Relaxed surfaces of Cu2HgSiSeS3 (Cm)

Miller indices refer to the conventional cell with roughly a = 7.8 Å, b = 7.8 Å, c = 6.5 Å, beta = 126.5°. A slab's termination, or an adsorbate's site, needn't be the most stable one. Unless it was free, the lattice is the bulk crystal's, which may come from another functional.

A (001) slab (6 Cu, 3 Hg, 9 S, 3 Se and 3 Si atoms), relaxed in r2SCAN with the first 10 atoms held:
24
Lattice="5.5391 0 0 -0.0133 5.539 0 0 0 29.778" pbc="T T F"
Cu 1.421 1.509 12.283
Cu 4.02 4.115 12.283
S 2.922 0.214 13.448
S 5.319 2.616 13.448
Si 4.144 1.392 14.77
Hg 1.321 4.208 14.826
S 5.316 0.222 16.144
Se 2.892 2.64 16.23
Cu 1.214 1.388 17.495
Cu 4.141 4.321 17.495
Cu 1.443 1.355 8.086
S 0.151 3.047 8.194
S 2.677 5.175 8.187
Hg 4.129 1.401 9.501
Si 1.41 4.121 9.573
S 2.589 2.941 10.945
Se 0.144 5.386 11.015
S 0.1 3.015 18.657
S 2.501 5.446 18.665
Si 1.354 4.176 19.967
Hg 4.148 1.407 20.127
S 2.641 3.151 21.344
Cu 1.356 1.479 21.573
Se 0.011 5.218 21.551

A (010) slab (6 Cu, 3 Hg, 9 S, 3 Se and 3 Si atoms), relaxed in r2SCAN:
24
Lattice="6.4869 0 0 -1.8187 6.3022 0 0 0 25.6443" pbc="T T F"
S 2.286 0.817 7.01
Cu 0.32 0.549 7.76
Se 1.593 4.118 8.684
Si 3.039 0.095 8.791
S 5.131 0.685 9.048
Hg -0.634 3.123 9.293
S 2.054 0.814 10.593
Cu 4.623 6.228 10.758
Cu 2.147 3.135 10.852
S 4.322 3.988 11.14
Hg 3.117 0.008 12.822
Se 5.576 0.95 12.822
Si 5.437 3.235 12.822
S 1.053 3.727 12.822
S 4.322 3.988 14.504
Cu 2.147 3.135 14.792
Cu 4.623 6.228 14.886
S 2.054 0.814 15.051
Hg -0.634 3.123 16.352
S 5.131 0.685 16.597
Si 3.039 0.095 16.853
Se 1.593 4.118 16.96
Cu 0.32 0.549 17.884
S 2.286 0.817 18.635

A (001) slab (6 Cu, 3 Hg, 9 S, 3 Se and 3 Si atoms), relaxed in r2SCAN with the first 8 atoms held:
24
Lattice="5.5391 0 0 -0.0133 5.539 0 0 0 28.5125" pbc="T T F"
Cu 1.421 1.509 12.283
Cu 4.02 4.115 12.283
S 2.922 0.214 13.448
S 5.319 2.616 13.448
Si 4.144 1.392 14.77
Hg 1.321 4.208 14.826
S 5.316 0.222 16.144
Se 2.892 2.64 16.23
S 0.361 2.99 7.954
S 2.536 5.171 7.954
Cu 0.854 0.944 8.682
Cu 4.584 4.683 8.682
Si 1.447 4.082 9.442
Hg 4.011 1.525 9.51
S 2.579 2.953 10.909
Se 0.263 5.263 11.045
Cu 1.226 1.366 17.578
Cu 4.162 4.31 17.578
S 0.089 2.985 18.647
S 2.541 5.443 18.647
Si 1.37 4.159 19.933
Hg 4.105 1.43 20.531
S 2.48 3.052 21.324
Se 0.202 5.324 21.485

A (110) slab (12 Cu, 6 Hg, 18 S, 6 Se and 6 Si atoms), relaxed in r2SCAN with the first 18 atoms held:
48
Lattice="6.4869 0 0 -1.8187 10.0465 0 0 0 28.8641" pbc="T T F"
Hg 5.534 2.008 11.978
Hg 1.382 7.031 11.978
Se 1.497 2.603 12.717
Se 3.831 7.626 12.717
Cu 2.333 0.364 13.24
Cu 4.667 5.387 13.24
S 4.447 0.814 14.028
S 0.294 5.837 14.028
Si 1.376 4.039 14.5
Si 3.71 9.062 14.5
S 3.466 4.36 14.899
S -0.687 9.384 14.899
Cu 4.667 2.521 15.549
Cu 0.514 7.544 15.549
S 0.294 3.195 16.156
S 2.628 8.218 16.156
Hg 1.382 0.938 16.886
Hg 3.716 5.961 16.886
Se 1.644 8.94 7.609
Se 5.436 3.706 7.718
Hg -0.529 7.898 8.016
Cu 2.068 6.913 8.805
Cu 0.041 1.971 8.9
S 2.264 1.99 8.918
S 4.279 6.785 9.225
Si 5.44 4.891 9.536
Si 3.216 0.248 9.563
S 5.333 0.405 9.973
S 1.035 5.392 10.032
Cu 2.302 3.539 10.568
Cu 4.689 8.616 10.66
S 0.33 9.318 11.187
S 4.39 4.225 11.295
Se 3.849 1.517 17.645
Se -0.317 6.526 17.59
Cu 0.389 4.25 18.226
Cu 2.835 9.296 18.206
S 2.565 4.736 18.86
S -1.513 9.758 18.935
Si 3.784 3.038 19.383
Si -0.544 7.85 19.455
S 1.653 8.077 19.82
Cu 0.652 1.682 19.962
S 5.744 3.429 20.01
Cu 3.244 6.468 20.045
Hg 3.263 0.134 20.836
S 2.571 2.357 21.083
S 5.055 7.081 21.129

A (11-1) slab (12 Cu, 6 Hg, 18 S, 6 Se and 6 Si atoms), relaxed in r2SCAN with the first 18 atoms held:
48
Lattice="6.5594 0 0 1.7986 10.003 0 0 0 28.7647" pbc="T T F"
Hg 5.019 3.866 11.945
Hg 2.638 8.868 11.945
S 3.903 1.629 12.692
S 1.523 6.63 12.692
Cu 1.797 2.444 13.113
Cu 5.976 7.445 13.113
Se 0.608 0.495 13.991
Se 4.787 5.496 13.991
Si 4.934 0.818 14.397
Si 2.554 5.819 14.397
S 1.523 3.976 14.806
S 5.702 8.978 14.806
Cu 5.976 4.204 15.694
Cu 3.596 9.206 15.694
S 5.021 2.158 16.079
S 2.64 7.159 16.079
Hg 2.638 2.748 16.82
Hg 6.817 7.749 16.82
S 6.397 2.784 7.755
S 3.808 7.487 7.822
Hg 4.54 9.709 7.979
Cu 4.738 3.659 8.829
Se 7.052 6.394 8.827
Cu 1.943 8.249 8.9
Se 3.009 1.876 9.052
Si 0.688 2.048 9.475
Si 4.999 6.879 9.564
S 6.28 0.138 9.969
S 3.796 5.167 10.077
Cu 4.118 0.405 10.723
Cu 1.582 5.41 10.729
S 0.844 3.292 11.239
S 5.055 8.314 11.184
S 5.65 5.543 17.506
S 1.556 0.474 17.609
Cu 5.99 1.298 17.968
Cu 3.585 6.397 18.035
Se 2.304 4.417 18.839
Se 6.648 9.371 18.912
Si 6.625 4.917 19.316
Si 4.377 9.532 19.277
S 5.519 2.989 19.59
S 3.497 7.737 19.865
Cu 7.857 7.61 20.014
Cu 3.347 2.715 20.059
Hg 0.661 1.833 20.702
S 6.619 6.049 20.999
S 2.738 0.815 21.085
